Relaxed crystal structures

Zr2TlN (P63/mmc), relaxed in HSE06:
{"group": "P6_3/mmc", "cell": {"a": 3.304, "c": 14.799}, "sites": [["Zr", "4f", "1/3", "2/3", 0.5823], ["Tl", "2c", "1/3", "2/3", 0.25], ["N", "2a", 0, 0, 0]]}

MgZrN2 (P3m1), relaxed in HSE06:
{"group": "P3m1", "cell": {"a": 3.273, "c": 5.43}, "sites": [["Mg", "1a", 0, 0, 0], ["Zr", "1b", "1/3", "2/3", 0.4497], ["N", "1a", 0, 0, 0.6275], ["N", "1c", "2/3", "1/3", 0.1928]]}
